Relaxed crystal structures

Sc3InB (Pm-3m), relaxed in LDA:
{"group": "Pm-3m", "cell": {"a": 4.582}, "sites": [["In", "1a", 0, 0, 0], ["B", "1b", 0.5, 0.5, 0.5], ["Sc", "3c", 0, 0.5, 0.5]]}

ScInPb2 (P4/mmm), relaxed in r2SCAN:
{"group": "P4/mmm", "cell": {"a": 4.815, "c": 4.451}, "sites": [["Sc", "1a", 0, 0, 0], ["In", "1c", 0.5, 0.5, 0], ["Pb", "2e", 0, 0.5, 0.5]]}

ScIn2Te3 (P-3m1), relaxed in r2SCAN:
{"group": "P-3m1", "cell": {"a": 4.282, "c": 11.575}, "sites": [["Sc", "1a", 0, 0, 0], ["Te", "2d", "1/3", "2/3", 0.1418], ["In", "2d", "2/3", "1/3", 0.339], ["Te", "1b", 0, 0, 0.5]]}

Sc2ZrIn (P4/mmm), relaxed in r2SCAN:
{"group": "P4/mmm", "cell": {"a": 4.509, "c": 4.522}, "sites": [["In", "1a", 0, 0, 0], ["Zr", "1c", 0.5, 0.5, 0], ["Sc", "2e", 0, 0.5, 0.5]]}

Sc2TcIn (Fm-3m), relaxed in LDA:
{"group": "Fm-3m", "cell": {"a": 6.606}, "sites": [["Tc", "4a", 0, 0, 0], ["Sc", "8c", 0.25, 0.25, 0.25], ["In", "4b", 0.5, 0.5, 0.5]]}

Sc2OsIn (Fm-3m), relaxed in LDA:
{"group": "Fm-3m", "cell": {"a": 6.579}, "sites": [["Os", "4a", 0, 0, 0], ["Sc", "8c", 0.25, 0.25, 0.25], ["In", "4b", 0.5, 0.5, 0.5]]}

Lu2ScIn (P4/mmm), relaxed in r2SCAN:
{"group": "P4/mmm", "cell": {"a": 4.679, "c": 4.623}, "sites": [["In", "1a", 0, 0, 0], ["Sc", "1c", 0.5, 0.5, 0], ["Lu", "2e", 0, 0.5, 0.5]]}

Sc3InO (Pm-3m), relaxed in LDA:
{"group": "Pm-3m", "cell": {"a": 4.34}, "sites": [["In", "1a", 0, 0, 0], ["O", "1b", 0.5, 0.5, 0.5], ["Sc", "3c", 0, 0.5, 0.5]]}

ScIr2In (Fm-3m), relaxed in r2SCAN:
{"group": "Fm-3m", "cell": {"a": 6.416}, "sites": [["Sc", "4a", 0, 0, 0], ["Ir", "8c", 0.25, 0.25, 0.25], ["In", "4b", 0.5, 0.5, 0.5]]}

ScRu2In (Fm-3m), relaxed in r2SCAN:
{"group": "Fm-3m", "cell": {"a": 6.403}, "sites": [["Sc", "4a", 0, 0, 0], ["Ru", "8c", 0.25, 0.25, 0.25], ["In", "4b", 0.5, 0.5, 0.5]]}

ScRu2In (Fm-3m), relaxed in LDA:
{"group": "Fm-3m", "cell": {"a": 6.301}, "sites": [["Sc", "4a", 0, 0, 0], ["Ru", "8c", 0.25, 0.25, 0.25], ["In", "4b", 0.5, 0.5, 0.5]]}

ScCu2In (Fm-3m), relaxed in r2SCAN:
{"group": "Fm-3m", "cell": {"a": 6.362}, "sites": [["Sc", "4a", 0, 0, 0], ["Cu", "8c", 0.25, 0.25, 0.25], ["In", "4b", 0.5, 0.5, 0.5]]}
